Relaxed point defects in K3Mg2F7 (I4/mmm)

Each is one defect in a periodic cell, named by the atoms that it adds and removes. Nearby atoms may have rearranged, and its site needn't be the most stable one. Unless it was free, the lattice is the bulk crystal's, which may come from another functional.

One F vacancy (F62K27Mg18, net moment 1 μB), relaxed in r2SCAN+rVV10:
107
Lattice="11.8519 0 0 0 11.8519 0 -17.7778 -17.7778 10.4758" pbc="T T T"
F 5.926 5.926 0.002
Mg -1.979 -1.979 1.984
F 0 -1.978 1.966
Mg 1.979 -1.979 1.984
F 3.953 -1.976 1.964
Mg 5.926 -1.975 1.988
F 7.898 -1.976 1.964
F -1.978 0 1.966
F 1.978 0 1.966
F 5.926 0 1.972
Mg -1.979 1.979 1.984
F 0 1.978 1.966
Mg 1.979 1.979 1.984
F 3.953 1.976 1.964
Mg 5.926 1.975 1.988
F 7.898 1.976 1.964
F -1.976 3.953 1.964
F 1.976 3.953 1.964
F 5.926 3.952 1.97
Mg -1.975 5.926 1.988
F 0 5.926 1.972
Mg 1.975 5.926 1.988
F 3.952 5.926 1.97
Mg 5.926 5.926 1.994
F 7.9 5.926 1.97
F -1.976 7.898 1.964
F 1.976 7.898 1.964
F 5.926 7.9 1.97
K 0 0 3.84
K -3.953 -3.953 3.887
K 3.953 -3.953 3.887
K 0 -3.944 3.893
K -3.944 0 3.893
K 3.944 0 3.893
K 0 3.944 3.893
K -3.953 3.953 3.887
K 3.953 3.953 3.887
F -5.926 -5.926 3.975
F -1.981 -5.926 3.971
F 1.981 -5.926 3.971
F -5.926 -1.981 3.971
F -1.993 -1.993 3.96
F 1.993 -1.993 3.96
F -5.926 1.981 3.971
F -1.993 1.993 3.96
F 1.993 1.993 3.96
F -7.889 -7.889 6.495
F -3.963 -7.889 6.495
F 0 -7.885 6.495
F -7.889 -3.963 6.495
F -3.963 -3.963 6.495
F 0 -3.967 6.495
F -7.885 0 6.495
F -3.967 0 6.495
K -5.926 -9.877 6.574
K -9.819 -9.819 6.561
K -2.033 -9.819 6.561
K -9.877 -5.926 6.574
K -5.926 -5.926 6.574
K -1.974 -5.926 6.574
K -9.819 -2.033 6.561
K -5.926 -1.974 6.574
K -2.033 -2.033 6.561
F -11.852 -13.824 8.485
F -7.899 -13.83 8.493
F -3.953 -13.83 8.493
F -13.824 -11.852 8.485
Mg -11.852 -11.852 8.507
F -9.88 -11.852 8.485
Mg -7.9 -11.852 8.475
F -5.926 -11.852 8.503
Mg -3.952 -11.852 8.475
F -11.852 -9.88 8.485
F -7.899 -9.874 8.493
F -3.953 -9.874 8.493
F -13.83 -7.899 8.493
Mg -11.852 -7.9 8.475
F -9.874 -7.899 8.493
Mg -7.897 -7.897 8.481
F -5.926 -7.9 8.501
Mg -3.955 -7.897 8.481
F -11.852 -5.926 8.503
F -7.9 -5.926 8.501
F -3.952 -5.926 8.501
F -13.83 -3.953 8.493
Mg -11.852 -3.952 8.475
F -9.874 -3.953 8.493
Mg -7.897 -3.955 8.481
F -5.926 -3.952 8.501
Mg -3.955 -3.955 8.481
F -15.801 -15.801 10.47
F -11.852 -15.8 10.468
F -7.903 -15.801 10.47
K -13.83 -13.83 10.472
K -9.874 -13.83 10.472
K -5.926 -13.824 10.471
F -15.8 -11.852 10.468
F -7.904 -11.852 10.468
K -13.83 -9.874 10.472
K -9.874 -9.874 10.472
K -5.926 -9.879 10.471
F -15.801 -7.903 10.47
F -11.852 -7.904 10.468
F -7.903 -7.903 10.47
K -13.824 -5.926 10.471
K -9.879 -5.926 10.471
K -5.926 -5.926 10.471
